Relaxed structures from a DFT study of a single Ir adatom on two layers of pseudomorphic Pt on Ir(111)

They can include metastable forms and reference structures, such as a clean host or a free molecule. Learned potentials proposed many of the starting structures, and made any amorphous part.

A clean slab (Ir48Pt32), relaxed in r2SCAN+rVV10 with the first 32 atoms held:
80
Lattice="10.8442 0 0 5.4221 9.3913 0 0 0 24.4" pbc="T T F"
Ir 1.355 0.783 2
Ir 4.067 0.783 2
Ir 6.778 0.783 2
Ir 9.489 0.783 2
Ir 2.711 3.13 2
Ir 5.422 3.13 2
Ir 8.133 3.13 2
Ir 10.844 3.13 2
Ir 4.067 5.478 2
Ir 6.778 5.478 2
Ir 9.489 5.478 2
Ir 12.2 5.478 2
Ir 5.422 7.826 2
Ir 8.133 7.826 2
Ir 10.844 7.826 2
Ir 13.555 7.826 2
Ir 2.711 1.565 4.214
Ir 5.422 1.565 4.214
Ir 8.133 1.565 4.214
Ir 10.844 1.565 4.214
Ir 4.067 3.913 4.214
Ir 6.778 3.913 4.214
Ir 9.489 3.913 4.214
Ir 12.2 3.913 4.214
Ir 5.422 6.261 4.214
Ir 8.133 6.261 4.214
Ir 10.844 6.261 4.214
Ir 13.555 6.261 4.214
Ir 6.778 8.609 4.214
Ir 9.489 8.609 4.214
Ir 12.2 8.609 4.214
Ir 14.911 8.609 4.214
Ir 0 0 6.362
Ir 2.711 0 6.362
Ir 5.422 0 6.362
Ir 8.133 0 6.362
Ir 1.355 2.348 6.362
Ir 4.067 2.348 6.362
Ir 6.778 2.348 6.362
Ir 9.489 2.348 6.362
Ir 2.711 4.696 6.362
Ir 5.422 4.696 6.362
Ir 8.133 4.696 6.362
Ir 10.844 4.696 6.362
Ir 4.067 7.043 6.362
Ir 6.778 7.043 6.362
Ir 9.489 7.043 6.362
Ir 12.2 7.043 6.362
Pt 1.355 0.783 8.619
Pt 4.067 0.783 8.619
Pt 6.778 0.783 8.619
Pt 9.489 0.783 8.619
Pt 2.711 3.13 8.619
Pt 5.422 3.13 8.619
Pt 8.133 3.13 8.619
Pt 10.844 3.13 8.619
Pt 4.067 5.478 8.619
Pt 6.778 5.478 8.619
Pt 9.489 5.478 8.619
Pt 12.2 5.478 8.619
Pt 5.422 7.826 8.619
Pt 8.133 7.826 8.619
Pt 10.844 7.826 8.619
Pt 13.555 7.826 8.619
Pt 2.711 1.565 10.969
Pt 5.422 1.565 10.969
Pt 8.133 1.565 10.969
Pt 10.844 1.565 10.969
Pt 4.067 3.913 10.969
Pt 6.778 3.913 10.969
Pt 9.489 3.913 10.969
Pt 12.2 3.913 10.969
Pt 5.422 6.261 10.969
Pt 8.133 6.261 10.969
Pt 10.844 6.261 10.969
Pt 13.555 6.261 10.969
Pt 6.778 8.609 10.969
Pt 9.489 8.609 10.969
Pt 12.2 8.609 10.969
Pt 14.911 8.609 10.969

A clean slab (Ir48Pt32), relaxed in PBEsol with the first 32 atoms held:
80
Lattice="10.834 0 0 5.417 9.3825 0 0 0 24.3771" pbc="T T F"
Ir 1.354 0.782 1.998
Ir 4.063 0.782 1.998
Ir 6.771 0.782 1.998
Ir 9.48 0.782 1.998
Ir 2.708 3.127 1.998
Ir 5.417 3.127 1.998
Ir 8.126 3.127 1.998
Ir 10.834 3.127 1.998
Ir 4.063 5.473 1.998
Ir 6.771 5.473 1.998
Ir 9.48 5.473 1.998
Ir 12.188 5.473 1.998
Ir 5.417 7.819 1.998
Ir 8.126 7.819 1.998
Ir 10.834 7.819 1.998
Ir 13.543 7.819 1.998
Ir 2.708 1.564 4.21
Ir 5.417 1.564 4.21
Ir 8.126 1.564 4.21
Ir 10.834 1.564 4.21
Ir 4.063 3.909 4.21
Ir 6.771 3.909 4.21
Ir 9.48 3.909 4.21
Ir 12.188 3.909 4.21
Ir 5.417 6.255 4.21
Ir 8.126 6.255 4.21
Ir 10.834 6.255 4.21
Ir 13.543 6.255 4.21
Ir 6.771 8.601 4.21
Ir 9.48 8.601 4.21
Ir 12.188 8.601 4.21
Ir 14.897 8.601 4.21
Ir 0 0 6.359
Ir 2.708 0 6.359
Ir 5.417 0 6.359
Ir 8.125 0 6.359
Ir 1.354 2.346 6.359
Ir 4.063 2.346 6.359
Ir 6.771 2.346 6.359
Ir 9.48 2.346 6.359
Ir 2.709 4.691 6.359
Ir 5.417 4.691 6.359
Ir 8.126 4.691 6.359
Ir 10.834 4.691 6.359
Ir 4.063 7.037 6.359
Ir 6.771 7.037 6.359
Ir 9.48 7.037 6.359
Ir 12.188 7.037 6.359
Pt 1.354 0.782 8.61
Pt 4.063 0.782 8.61
Pt 6.771 0.782 8.61
Pt 9.48 0.782 8.61
Pt 2.708 3.127 8.61
Pt 5.417 3.127 8.61
Pt 8.126 3.127 8.61
Pt 10.834 3.127 8.61
Pt 4.063 5.473 8.61
Pt 6.771 5.473 8.61
Pt 9.48 5.473 8.61
Pt 12.188 5.473 8.61
Pt 5.417 7.819 8.61
Pt 8.126 7.819 8.61
Pt 10.834 7.819 8.61
Pt 13.543 7.819 8.61
Pt 2.708 1.564 10.946
Pt 5.417 1.564 10.946
Pt 8.126 1.564 10.946
Pt 10.834 1.564 10.946
Pt 4.063 3.909 10.946
Pt 6.771 3.909 10.946
Pt 9.48 3.909 10.946
Pt 12.188 3.909 10.946
Pt 5.417 6.255 10.946
Pt 8.126 6.255 10.946
Pt 10.834 6.255 10.946
Pt 13.543 6.255 10.946
Pt 6.771 8.601 10.946
Pt 9.48 8.601 10.946
Pt 12.188 8.601 10.946
Pt 14.897 8.601 10.946

A clean slab (Ir48Pt32), relaxed in RPBE with the first 32 atoms held:
80
Lattice="10.9924 0 0 5.4962 9.5197 0 0 0 24.7336" pbc="T T F"
Ir 1.374 0.793 2.027
Ir 4.122 0.793 2.027
Ir 6.87 0.793 2.027
Ir 9.618 0.793 2.027
Ir 2.748 3.173 2.027
Ir 5.496 3.173 2.027
Ir 8.244 3.173 2.027
Ir 10.992 3.173 2.027
Ir 4.122 5.553 2.027
Ir 6.87 5.553 2.027
Ir 9.618 5.553 2.027
Ir 12.366 5.553 2.027
Ir 5.496 7.933 2.027
Ir 8.244 7.933 2.027
Ir 10.992 7.933 2.027
Ir 13.741 7.933 2.027
Ir 2.748 1.587 4.271
Ir 5.496 1.587 4.271
Ir 8.244 1.587 4.271
Ir 10.992 1.587 4.271
Ir 4.122 3.967 4.271
Ir 6.87 3.967 4.271
Ir 9.618 3.967 4.271
Ir 12.367 3.967 4.271
Ir 5.496 6.346 4.271
Ir 8.244 6.346 4.271
Ir 10.992 6.346 4.271
Ir 13.741 6.346 4.271
Ir 6.87 8.726 4.271
Ir 9.618 8.726 4.271
Ir 12.366 8.726 4.271
Ir 15.115 8.726 4.271
Ir 0 0 6.447
Ir 2.748 0 6.447
Ir 5.496 0 6.447
Ir 8.244 0 6.447
Ir 1.374 2.38 6.447
Ir 4.122 2.38 6.447
Ir 6.87 2.38 6.447
Ir 9.618 2.38 6.447
Ir 2.748 4.76 6.447
Ir 5.496 4.76 6.447
Ir 8.244 4.76 6.447
Ir 10.992 4.76 6.447
Ir 4.122 7.14 6.447
Ir 6.87 7.14 6.447
Ir 9.618 7.14 6.447
Ir 12.367 7.14 6.447
Pt 1.374 0.793 8.741
Pt 4.122 0.793 8.741
Pt 6.87 0.793 8.741
Pt 9.618 0.793 8.741
Pt 2.748 3.173 8.741
Pt 5.496 3.173 8.741
Pt 8.244 3.173 8.741
Pt 10.992 3.173 8.741
Pt 4.122 5.553 8.741
Pt 6.87 5.553 8.741
Pt 9.618 5.553 8.741
Pt 12.366 5.553 8.741
Pt 5.496 7.933 8.741
Pt 8.244 7.933 8.741
Pt 10.992 7.933 8.741
Pt 13.741 7.933 8.741
Pt 2.748 1.587 11.136
Pt 5.496 1.587 11.136
Pt 8.244 1.587 11.136
Pt 10.992 1.587 11.136
Pt 4.122 3.967 11.136
Pt 6.87 3.967 11.136
Pt 9.618 3.967 11.136
Pt 12.367 3.967 11.136
Pt 5.496 6.346 11.136
Pt 8.244 6.346 11.136
Pt 10.992 6.346 11.136
Pt 13.741 6.346 11.136
Pt 6.87 8.726 11.136
Pt 9.618 8.726 11.136
Pt 12.366 8.726 11.136
Pt 15.115 8.726 11.136
